Relaxed structures: Cm ScAl3N4(010) [wurtzite (11-20)] on F-43m SiGe(110)

2 cells of ScAl3N4(010) on 5 of SiGe(110), with [001] along [001]; the film is strained by −1.1% and −3.3% in the plane and +2.0% along its normal. The learned potential PET-MAD placed the film on the substrate, for up to three pairs of terminations. DFT then relaxed up to 6 Å on each side of the interface, with the rest of the substrate held and the rest of the film rigid, and the same atoms of each slab alone.

The strained slab of Cm ScAl3N4(010) [wurtzite (11-20)] alone (72 Al, 96 N and 24 Sc atoms), relaxed in r2SCAN+rVV10:
192
Lattice="0 5.5305 0 -19.5533 0 0 0 0 32" pbc="T T F"
Sc -17.367 1.218 6.811
Sc -7.59 1.218 6.811
N -13.048 3.095 6.846
N -3.271 3.095 6.846
N -17.766 3.187 7.123
N -7.989 3.187 7.123
N -15.438 1.28 7.174
N -5.661 1.28 7.174
N -10.451 1.382 7.17
N -0.675 1.382 7.17
Al -12.254 1.54 7.237
Al -2.478 1.54 7.237
Al -14.792 2.94 7.276
Al -5.015 2.94 7.276
Al -19.527 3.035 7.417
Al -9.75 3.035 7.417
N -17.857 0.292 8.546
N -8.081 0.292 8.546
Sc -12.491 4.126 8.519
Sc -2.714 4.126 8.519
Al -17.199 4.098 8.643
Al -7.423 4.098 8.643
Al -14.814 0.44 8.682
Al -9.928 0.387 8.677
Al -5.037 0.44 8.682
Al -0.151 0.387 8.677
N -12.915 0.585 8.675
N -3.139 0.585 8.675
N -15.271 4.098 8.695
N -10.425 4.104 8.743
N -5.494 4.098 8.695
N -0.648 4.104 8.743
Sc -17.338 1.331 10.211
Sc -7.562 1.331 10.211
N -12.952 3.11 10.223
N -3.175 3.11 10.223
N -15.275 1.316 10.324
N -5.498 1.316 10.324
Al -12.321 1.382 10.298
N -10.377 1.366 10.312
Al -2.544 1.382 10.298
N -0.601 1.366 10.312
Al -14.812 3.154 10.32
Al -5.035 3.154 10.32
N -17.754 3.347 10.307
N -7.977 3.347 10.307
Al -9.869 3.242 10.357
Al -0.092 3.242 10.357
N -17.84 0.342 11.894
N -8.063 0.342 11.894
Al -9.922 0.422 11.935
Al -0.146 0.422 11.935
Al -14.748 0.475 11.928
Al -4.971 0.475 11.928
N -12.854 0.586 11.92
N -3.078 0.586 11.92
Al -17.2 4.148 11.917
N -15.26 4.134 11.922
Sc -12.445 4.107 11.895
Al -7.423 4.148 11.917
N -5.484 4.134 11.922
Sc -2.669 4.107 11.895
N -10.379 4.109 11.951
N -0.602 4.109 11.951
Sc -17.304 1.34 13.549
N -15.237 1.331 13.549
Sc -7.527 1.34 13.549
N -5.46 1.331 13.549
Al -12.326 1.388 13.549
N -10.389 1.381 13.55
Al -2.549 1.388 13.549
N -0.612 1.381 13.55
N -12.975 3.103 13.549
N -3.198 3.103 13.549
Al -14.824 3.19 13.55
Al -9.845 3.244 13.549
Al -5.047 3.19 13.55
Al -0.068 3.244 13.549
N -17.724 3.342 13.549
N -7.947 3.342 13.549
N -17.863 0.338 15.182
N -8.086 0.338 15.182
Al -9.936 0.424 15.182
Al -0.159 0.424 15.182
Al -14.733 0.479 15.181
Al -4.957 0.479 15.181
N -12.836 0.577 15.182
N -3.059 0.577 15.182
N -15.277 4.146 15.182
Sc -12.415 4.105 15.182
N -10.348 4.096 15.181
N -5.5 4.146 15.182
Sc -2.639 4.105 15.182
N -0.572 4.096 15.181
Al -17.214 4.153 15.182
Al -7.438 4.153 15.182
Sc -17.304 1.34 16.815
N -15.237 1.331 16.814
Sc -7.527 1.34 16.815
N -5.46 1.331 16.814
Al -12.326 1.388 16.815
N -10.389 1.381 16.815
Al -2.549 1.388 16.815
N -0.612 1.381 16.815
N -12.975 3.103 16.815
N -3.198 3.103 16.815
Al -14.824 3.19 16.815
Al -9.845 3.244 16.814
Al -5.047 3.19 16.815
Al -0.068 3.244 16.814
N -17.724 3.342 16.815
N -7.947 3.342 16.815
N -17.863 0.338 18.448
N -8.086 0.338 18.448
Al -9.936 0.424 18.448
Al -0.159 0.424 18.448
Al -14.733 0.479 18.447
Al -4.957 0.479 18.447
N -12.836 0.577 18.448
N -3.059 0.577 18.448
N -15.277 4.146 18.448
Sc -12.415 4.105 18.448
N -10.348 4.096 18.447
N -5.5 4.146 18.448
Sc -2.639 4.105 18.448
N -0.572 4.096 18.447
Al -17.214 4.153 18.448
Al -7.438 4.153 18.448
Sc -17.304 1.34 20.081
N -15.237 1.331 20.08
Sc -7.527 1.34 20.081
N -5.46 1.331 20.08
Al -12.326 1.388 20.08
N -10.389 1.381 20.081
Al -2.549 1.388 20.08
N -0.612 1.381 20.081
N -12.975 3.103 20.081
N -3.198 3.103 20.081
Al -14.824 3.19 20.081
Al -9.845 3.244 20.08
Al -5.047 3.19 20.081
Al -0.068 3.244 20.08
N -17.724 3.342 20.081
N -7.947 3.342 20.081
Al -9.923 0.405 21.674
Al -0.146 0.405 21.674
Al -14.746 0.469 21.661
Al -4.97 0.469 21.661
N -12.849 0.572 21.702
N -3.073 0.572 21.702
N -15.271 4.133 21.7
N -10.37 4.089 21.68
N -5.494 4.133 21.7
N -0.593 4.089 21.68
Al -17.217 4.154 21.7
Al -7.441 4.154 21.7
N -17.838 0.356 21.763
N -8.061 0.356 21.763
Sc -12.434 4.088 21.751
Sc -2.657 4.088 21.751
N -15.294 1.346 23.268
N -10.376 1.339 23.313
N -5.517 1.346 23.268
N -0.599 1.339 23.313
Al -14.806 3.163 23.325
Al -9.922 3.214 23.332
Al -5.03 3.163 23.325
Al -0.146 3.214 23.332
N -17.797 3.359 23.33
N -8.02 3.359 23.33
Al -12.308 1.337 23.361
Al -2.532 1.337 23.361
N -12.952 3.075 23.443
N -3.176 3.075 23.443
Sc -17.367 1.363 23.469
Sc -7.59 1.363 23.469
Al -14.63 0.282 24.598
Al -4.854 0.282 24.598
Al -9.89 0.18 24.724
Al -0.114 0.18 24.724
N -10.532 4.049 24.85
N -0.755 4.049 24.85
N -15.323 4.154 24.839
N -5.547 4.154 24.839
Al -17.13 4.32 24.75
Al -7.353 4.32 24.75
N -12.869 0.448 24.899
N -3.092 0.448 24.899
N -17.921 0.343 25.136
N -8.145 0.343 25.136
Sc -12.477 4.006 25.18
Sc -2.701 4.006 25.18
